Relaxed structures from a DFT study of NH2 adsorbed on amorphous Si2N2O with 1.7 NH2, 3.4 OH and 3.4 NH per nm²

They can include metastable forms and reference structures, such as a clean host or a free molecule. Learned potentials proposed many of the starting structures, and made any amorphous part.

A slab (H26N39O18Si35, net moment 1 μB), relaxed in r2SCAN+rVV10 with the first 43 atoms held:
118
Lattice="10.922 0 0 0.0679 10.7905 0 0 0 29" pbc="T T F"
H 0.708 9.594 5
H 10.115 7.177 5.79
N 0.896 10.101 5.853
H 7.609 5.787 5.981
H 4.85 7.588 6.139
H 3.106 3.447 6.18
H 0.412 4.178 6.151
H 6.426 8.573 6.28
H 3.903 5.499 6.486
H 7.761 3.693 6.649
O 9.733 1.228 6.785
H 4.053 0.94 6.923
N 7.094 8.241 6.956
Si 10.594 10.637 6.956
N 2.712 3.195 7.079
Si 4.576 6.609 7.206
Si 7.427 6.565 7.23
Si 10.137 7.73 7.165
N 9.49 9.339 7.226
N 7.232 0.273 7.261
Si 1.631 9.395 7.302
H 3.095 9.39 7.338
N 7.762 3.068 7.436
Si 1.142 3.917 7.402
H 6.286 0.528 7.525
Si 8.35 1.5 7.583
N 0.922 7.84 7.628
Si 3.59 1.934 7.909
Si 7.85 9.495 7.861
N 6.018 6.035 8.082
N 8.939 6.819 8.06
N 0.775 10.541 8.269
N 3.588 7.161 8.469
O 0.424 2.97 8.571
N 1.164 5.246 8.554
Si 1.85 6.815 8.665
O 4.874 2.335 8.835
O 2.588 1.441 9.069
Si 8.107 3.356 9.133
N 8.503 1.684 9.304
N 9.365 4.446 9.44
Si 9.002 6.091 9.548
Si 0.161 4.258 9.594
Si 1.459 0.437 9.604
N 7.648 9.647 9.611
Si 6.163 5.465 9.733
N 6.684 3.826 9.947
Si 7.762 0.529 10.244
Si 3.837 7.178 10.19
Si 5.569 2.567 10.287
O 10.343 6.645 10.259
O 2.441 10.026 10.265
N 7.526 6.278 10.424
N 2.106 7.254 10.35
O 4.789 5.882 10.496
N 0.426 1.035 10.877
N 6.264 1.108 10.938
O 4.405 8.369 11.146
Si 1.79 8.776 11.066
N 0.118 9.104 11.081
O 4.621 3.339 11.336
N 0.483 4.015 11.292
Si 7.949 9.21 11.332
N 8.793 10.728 11.525
Si 10.385 7.639 11.555
Si 10.455 10.612 11.674
Si 0.839 2.401 11.854
N 8.788 7.898 12.002
Si 7.982 6.354 12.097
N 2.446 2.231 12.319
Si 5.913 0.243 12.441
N 6.628 9.403 12.426
N 9.142 5.146 12.535
Si 3.678 3.365 12.621
Si 10.872 5.095 12.627
Si 3.994 9.011 12.646
N 0.391 6.777 12.699
N 2.319 8.706 12.71
N 4.301 10.721 12.735
O 3.21 4.835 13.107
O 10.895 2.158 13.243
N 6.833 6.532 13.319
O 10.695 10.477 13.305
Si 3.211 1.127 13.425
O 6.578 1.132 13.649
Si 6.452 8.212 13.723
Si 1.395 7.712 13.777
N 4.287 2.418 13.943
O 6.506 3.881 13.985
N 4.778 8.3 13.973
N 0.651 4.582 14.107
Si 0.295 0.889 14.223
Si 5.94 2.414 14.431
H 4.288 7.54 14.436
N 1.974 0.669 14.515
H 0.356 3.686 14.463
Si 2.268 5.042 14.457
H 10.793 9.121 14.511
Si 6.81 5.36 14.625
N 2.36 6.707 14.783
O 0.509 8.504 14.896
H 9.163 5.587 14.989
O 7.345 8.597 15.036
H 2.235 10.734 15.197
H 7.913 7.88 15.357
H 3.288 3.374 15.459
N 8.279 5.616 15.479
H 9.5 0.981 15.637
O 10.462 1.002 15.647
O 2.856 4.207 15.725
H 4.691 5.267 15.795
N 5.635 5.625 15.825
H 2.194 6.935 15.758
N 6.296 2.189 16.075
H 8.378 5.144 16.368
H 6.22 1.273 16.489
H 5.727 6.391 16.473
H 6.096 2.921 16.739

A slab (H26N39O18Si35, net moment 1 μB), relaxed in r2SCAN+rVV10 with the first 43 atoms held:
118
Lattice="10.922 0 0 0.0679 10.7905 0 0 0 29" pbc="T T F"
H 0.708 9.594 5
H 10.115 7.177 5.79
N 0.896 10.101 5.853
H 7.609 5.787 5.981
H 4.85 7.588 6.139
H 3.106 3.447 6.18
H 0.412 4.178 6.151
H 6.426 8.573 6.28
H 3.903 5.499 6.486
H 7.761 3.693 6.649
O 9.733 1.228 6.785
H 4.053 0.94 6.923
N 7.094 8.241 6.956
Si 10.594 10.637 6.956
N 2.712 3.195 7.079
Si 4.576 6.609 7.206
Si 7.427 6.565 7.23
Si 10.137 7.73 7.165
N 9.49 9.339 7.226
N 7.232 0.273 7.261
Si 1.631 9.395 7.302
H 3.095 9.39 7.338
N 7.762 3.068 7.436
Si 1.142 3.917 7.402
H 6.286 0.528 7.525
Si 8.35 1.5 7.583
N 0.922 7.84 7.628
Si 3.59 1.934 7.909
Si 7.85 9.495 7.861
N 6.018 6.035 8.082
N 8.939 6.819 8.06
N 0.775 10.541 8.269
N 3.588 7.161 8.469
O 0.424 2.97 8.571
N 1.164 5.246 8.554
Si 1.85 6.815 8.665
O 4.874 2.335 8.835
O 2.588 1.441 9.069
Si 8.107 3.356 9.133
N 8.503 1.684 9.304
N 9.365 4.446 9.44
Si 9.002 6.091 9.548
Si 0.161 4.258 9.594
Si 1.461 0.434 9.606
N 7.654 9.645 9.606
Si 6.165 5.466 9.735
N 6.684 3.828 9.947
Si 7.763 0.528 10.242
Si 3.835 7.171 10.19
Si 5.567 2.57 10.287
O 10.338 6.65 10.263
N 2.106 7.25 10.35
O 2.44 10.02 10.266
N 7.528 6.283 10.428
O 4.788 5.876 10.495
N 0.431 1.031 10.883
N 6.262 1.107 10.924
O 4.405 8.357 11.149
Si 1.794 8.77 11.072
N 0.124 9.101 11.101
O 4.614 3.337 11.337
N 0.48 4.014 11.292
Si 7.948 9.202 11.32
N 8.792 10.722 11.523
Si 10.39 7.634 11.566
Si 10.454 10.611 11.679
Si 0.842 2.403 11.853
N 8.792 7.902 12.019
Si 7.981 6.358 12.105
N 2.445 2.237 12.33
Si 5.905 0.233 12.418
N 6.611 9.389 12.389
N 9.136 5.141 12.541
Si 3.686 3.361 12.636
Si 10.867 5.09 12.632
Si 4 9.016 12.642
N 0.402 6.763 12.695
N 2.33 8.688 12.715
N 4.29 10.725 12.702
O 3.216 4.823 13.144
O 10.889 2.157 13.239
N 6.825 6.548 13.319
O 10.678 10.485 13.32
Si 3.216 1.124 13.422
O 6.575 1.107 13.629
Si 6.453 8.228 13.721
O 6.537 3.856 13.836
Si 1.409 7.687 13.776
N 4.301 2.399 13.943
N 4.79 8.352 13.994
N 0.635 4.571 14.111
Si 0.3 0.901 14.227
Si 5.965 2.425 14.382
H 10.904 9.193 14.415
N 1.976 0.659 14.507
H 0.36 3.664 14.451
Si 2.253 5.007 14.485
H 4.274 7.674 14.537
Si 6.761 5.317 14.566
N 2.357 6.683 14.804
O 0.503 8.505 14.861
H 8.296 8.583 14.92
O 7.344 8.679 15.016
H 8.973 4.705 15.136
H 2.24 10.745 15.21
H 4.599 5.94 15.347
H 3.363 3.417 15.539
H 9.509 1.007 15.639
N 8.15 5.12 15.551
O 10.47 1.019 15.653
N 5.547 5.796 15.657
O 2.772 4.155 15.76
H 2.153 6.908 15.773
N 6.295 2.35 16.043
H 8.42 5.89 16.147
H 6.948 3.009 16.443
H 6.256 1.487 16.56
H 5.529 5.331 16.553

A slab (H26N39O18Si35, net moment 1 μB), relaxed in r2SCAN+rVV10 with the first 43 atoms held:
118
Lattice="10.922 0 0 0.0679 10.7905 0 0 0 29" pbc="T T F"
H 0.708 9.594 5
H 10.115 7.177 5.79
N 0.896 10.101 5.853
H 7.609 5.787 5.981
H 4.85 7.588 6.139
H 3.106 3.447 6.18
H 0.412 4.178 6.151
H 6.426 8.573 6.28
H 3.903 5.499 6.486
H 7.761 3.693 6.649
O 9.733 1.228 6.785
H 4.053 0.94 6.923
N 7.094 8.241 6.956
Si 10.594 10.637 6.956
N 2.712 3.195 7.079
Si 4.576 6.609 7.206
Si 7.427 6.565 7.23
Si 10.137 7.73 7.165
N 9.49 9.339 7.226
N 7.232 0.273 7.261
Si 1.631 9.395 7.302
H 3.095 9.39 7.338
N 7.762 3.068 7.436
Si 1.142 3.917 7.402
H 6.286 0.528 7.525
Si 8.35 1.5 7.583
N 0.922 7.84 7.628
Si 3.59 1.934 7.909
Si 7.85 9.495 7.861
N 6.018 6.035 8.082
N 8.939 6.819 8.06
N 0.775 10.541 8.269
N 3.588 7.161 8.469
O 0.424 2.97 8.571
N 1.164 5.246 8.554
Si 1.85 6.815 8.665
O 4.874 2.335 8.835
O 2.588 1.441 9.069
Si 8.107 3.356 9.133
N 8.503 1.684 9.304
N 9.365 4.446 9.44
Si 9.002 6.091 9.548
Si 0.161 4.258 9.594
Si 1.454 0.444 9.611
N 7.657 9.657 9.612
Si 6.162 5.465 9.729
N 6.687 3.829 9.952
Si 3.831 7.177 10.187
Si 7.767 0.538 10.258
Si 5.566 2.566 10.289
O 10.334 6.612 10.291
N 2.1 7.258 10.346
O 2.446 10.036 10.27
N 7.524 6.306 10.393
O 4.8 5.897 10.502
N 0.428 1.043 10.887
N 6.264 1.107 10.964
O 4.387 8.376 11.138
Si 1.801 8.783 11.066
N 0.132 9.112 11.085
O 4.593 3.373 11.285
N 0.415 4.023 11.323
Si 7.957 9.209 11.326
N 8.798 10.725 11.537
Si 10.426 7.641 11.556
Si 10.468 10.621 11.699
Si 0.828 2.419 11.873
Si 8.021 6.41 12.028
N 8.826 7.914 11.978
N 2.453 2.236 12.312
Si 5.921 0.175 12.448
N 6.62 9.326 12.406
Si 3.681 3.379 12.593
Si 3.977 8.989 12.646
Si 10.756 5.067 12.722
N 0.367 6.735 12.702
N 2.309 8.674 12.715
N 8.982 5.161 12.779
N 4.303 10.689 12.751
O 3.189 4.83 13.103
O 10.891 2.164 13.258
N 6.869 6.453 13.289
O 10.734 10.487 13.321
Si 3.237 1.141 13.415
O 6.605 0.991 13.69
Si 6.448 8.109 13.724
O 6.779 3.684 13.764
Si 1.378 7.668 13.775
N 4.369 2.431 13.868
N 4.772 8.2 13.93
Si 7.673 5.02 13.986
N 0.633 4.566 14.152
Si 0.299 0.916 14.268
Si 6.016 2.354 14.358
H 10.851 9.156 14.425
N 2.006 0.715 14.512
Si 2.265 5.013 14.468
H 4.231 7.529 14.471
H 0.327 3.713 14.593
N 2.355 6.686 14.79
O 0.486 8.493 14.87
O 7.363 8.336 15.015
H 2.224 0.097 15.284
H 3.338 3.373 15.48
N 8.026 5.197 15.621
O 10.454 1.052 15.653
O 2.843 4.17 15.727
H 2.192 6.911 15.765
H 8.401 6.077 15.945
N 6.218 2.191 16.033
H 9.921 0.261 16.052
H 8.587 9.335 16.063
H 8.34 4.412 16.168
H 6.889 1.523 16.378
H 6.09 2.962 16.667
H 10.061 9.071 16.705
N 9.311 9.753 16.656
H 8.927 9.852 17.588
